Relaxed crystal structures

KAg3TiTe4 (P-43m), relaxed in r2SCAN:
{"group": "P-43m", "cell": {"a": 6.773}, "sites": [["K", "1a", 0, 0, 0], ["Ag", "3c", 0, 0.5, 0.5], ["Ti", "1b", 0.5, 0.5, 0.5], ["Te", "4e", 0.2767, 0.2767, 0.2767]]}

Ag2BaTe2 (Pnma), relaxed in r2SCAN:
{"group": "Pnma", "cell": {"a": 11.013, "b": 4.633, "c": 11.904}, "sites": [["Ba", "4c", 0.2532, 0.25, 0.3066], ["Ag", "4c", 0.0564, 0.25, 0.5815], ["Ag", "4c", 0.0582, 0.25, 0.0477], ["Te", "4c", 0.4813, 0.25, 0.688], ["Te", "4c", 0.3156, 0.25, 0.02]]}

CsAgTe (I4/mmm), relaxed in r2SCAN:
{"group": "I4/mmm", "cell": {"a": 12.889, "c": 7.695}, "sites": [["Cs", "8j", 0.2049, 0.5, 0], ["Ag", "8h", 0.1309, 0.1309, 0], ["Te", "8i", 0.2873, 0, 0]]}

CsAgTe (Cmcm), relaxed in r2SCAN:
{"group": "Cmcm", "cell": {"a": 7.671, "b": 9.218, "c": 7.296}, "sites": [["Cs", "4c", 0, 0.6363, 0.25], ["Ag", "4a", 0, 0, 0], ["Te", "4c", 0, 0.2071, 0.25]]}

Cs4Ag2Te3 (Cmcm), relaxed in r2SCAN:
{"group": "Cmcm", "cell": {"a": 26.231, "b": 5.78, "c": 10.737}, "sites": [["Cs", "8e", 0.4306, 0, 0], ["Cs", "8e", 0.2007, 0, 0], ["Ag", "8g", 0.0894, -0.1385, 0.25], ["Te", "4c", 0, 0.0867, 0.25], ["Te", "8g", 0.1688, 0.5646, 0.25]]}

Cs4Ag2Te3 (C2/c), relaxed in r2SCAN:
{"group": "C2/c", "cell": {"a": 16.705, "b": 10.575, "c": 10.676, "beta": 109.85}, "sites": [["Cs", "8f", 0.4139, 0.1835, -0.0415], ["Cs", "8f", 0.2166, -0.063, 1.0172], ["Ag", "8f", 0.0789, 0.8737, 0.2237], ["Te", "4e", 0, 0.0855, 0.25], ["Te", "8f", 0.163, 0.6654, 0.2176]]}

TlAgTe (Pnma), relaxed in r2SCAN:
{"group": "Pnma", "cell": {"a": 8.79, "b": 4.91, "c": 7.925}, "sites": [["Tl", "4c", -0.0133, 0.25, 0.6798], ["Ag", "4c", 0.1662, 0.25, 0.0842], ["Te", "4c", 0.8148, 0.25, 0.1012]]}

Cs4Ag2Te3 (I-4), relaxed in r2SCAN:
{"group": "I-4", "cell": {"a": 11.301, "c": 12.734}, "sites": [["Cs", "8g", 0.1518, 0.2836, 0.7987], ["Cs", "8g", 0.2863, 0.0727, 0.5814], ["Ag", "8g", 0.0558, 0.1176, 0.0892], ["Te", "4e", 0, 0, 0.2796], ["Te", "8g", 0.2884, 0.095, 0.0063]]}

Cs4Ag2Te3 (Fmm2), relaxed in r2SCAN:
{"group": "Fmm2", "cell": {"a": 10.954, "b": 18.583, "c": 9.152}, "sites": [["Cs", "8b", 0.25, 0.25, 0], ["Cs", "8d", 0.1787, 0, 0.0865], ["Ag", "8c", 0, 0.0792, 0.4813], ["Te", "4a", 0, 0, 0.7244], ["Te", "8c", 0, 0.161, 0.2482]]}

Cs4Ag2Te3 (Cmcm), relaxed in r2SCAN:
{"group": "Cmcm", "cell": {"a": 10.958, "b": 9.162, "c": 18.615}, "sites": [["Cs", "8e", 0.2639, 0, 0], ["Cs", "8g", 0.1785, 0.0666, 0.25], ["Ag", "8f", 0, 0.4614, 0.1712], ["Te", "4c", 0, 0.7045, 0.25], ["Te", "8f", 0, 0.2297, 0.089]]}
